Relaxed crystal structures

Y5Bi3 (P63/mcm), relaxed in r2SCAN:
{"group": "P6_3/mcm", "cell": {"a": 9.168, "c": 6.408}, "sites": [["Y", "4d", "1/3", "2/3", 0], ["Y", "6g", 0.2458, 0, 0.25], ["Bi", "6g", 0.6126, 0, 0.25]]}

Y5Bi3F (P63/mcm), relaxed in r2SCAN:
{"group": "P6_3/mcm", "cell": {"a": 9.134, "c": 6.351}, "sites": [["Y", "4d", "1/3", "2/3", 0], ["Y", "6g", 0.2555, 0, 0.25], ["Bi", "6g", 0.6141, 0, 0.25], ["F", "2b", 0, 0, 0]]}

Y2Bi (I4/mmm), relaxed in r2SCAN:
{"group": "I4/mmm", "cell": {"a": 4.547, "c": 17.291}, "sites": [["Y", "4c", 0, 0.5, 0], ["Y", "4e", 0, 0, 0.3225], ["Bi", "4e", 0, 0, 0.1383]]}

Y4Bi2F (I4/mmm), relaxed in r2SCAN:
{"group": "I4/mmm", "cell": {"a": 4.52, "c": 18.137}, "sites": [["Y", "4c", 0, 0.5, 0], ["Y", "4e", 0, 0, 0.3085], ["Bi", "4e", 0, 0, 0.131], ["F", "2b", 0, 0, 0.5]]}

Y4MgNi2Bi (I4/mcm), relaxed in r2SCAN:
{"group": "I4/mcm", "cell": {"a": 7.472, "c": 14.042}, "sites": [["Mg", "4c", 0, 0, 0], ["Y", "16l", 0.169, 0.669, 0.1243], ["Ni", "8h", 0.3765, 0.8765, 0], ["Bi", "4a", 0, 0, 0.25]]}

Y4MgNi2BiF (I4/mcm), relaxed in r2SCAN:
{"group": "I4/mcm", "cell": {"a": 7.471, "c": 14.142}, "sites": [["Mg", "4c", 0, 0, 0], ["Y", "16l", 0.1596, 0.6596, 0.1245], ["Ni", "8h", 0.3711, 0.8711, 0], ["Bi", "4a", 0, 0, 0.25], ["F", "4b", 0, 0.5, 0.25]]}

Y4ScNi2Bi (I4/mcm), relaxed in r2SCAN:
{"group": "I4/mcm", "cell": {"a": 7.627, "c": 13.425}, "sites": [["Sc", "4c", 0, 0, 0], ["Y", "16l", 0.1603, 0.6603, 0.1302], ["Ni", "8h", 0.3674, 0.8674, 0], ["Bi", "4a", 0, 0, 0.25]]}

Y4ScNi2BiF (I4/mcm), relaxed in r2SCAN:
{"group": "I4/mcm", "cell": {"a": 7.536, "c": 14.109}, "sites": [["Sc", "4c", 0, 0, 0], ["Y", "16l", 0.1576, 0.6576, 0.126], ["Ni", "8h", 0.3644, 0.8644, 0], ["Bi", "4a", 0, 0, 0.25], ["F", "4b", 0, 0.5, 0.25]]}

Y4MgCu2Bi (I4/mcm), relaxed in r2SCAN:
{"group": "I4/mcm", "cell": {"a": 7.681, "c": 13.395}, "sites": [["Mg", "4c", 0, 0, 0], ["Y", "16l", 0.1632, 0.6632, 0.1337], ["Cu", "8h", 0.3747, 0.8747, 0], ["Bi", "4a", 0, 0, 0.25]]}

CaY4Ni2Bi (I4/mcm), relaxed in r2SCAN:
{"group": "I4/mcm", "cell": {"a": 7.738, "c": 13.475}, "sites": [["Ca", "4c", 0, 0, 0], ["Y", "16l", 0.156, 0.656, 0.1351], ["Ni", "8h", 0.3781, 0.8781, 0], ["Bi", "4a", 0, 0, 0.25]]}

Y4ScNi2Bi (I4/mcm), relaxed in PBE:
{"group": "I4/mcm", "cell": {"a": 7.565, "c": 13.768}, "sites": [["Sc", "4c", 0, 0, 0], ["Y", "16l", 0.162, 0.662, 0.1302], ["Ni", "8h", 0.3683, 0.8683, 0], ["Bi", "4a", 0, 0, 0.25]]}
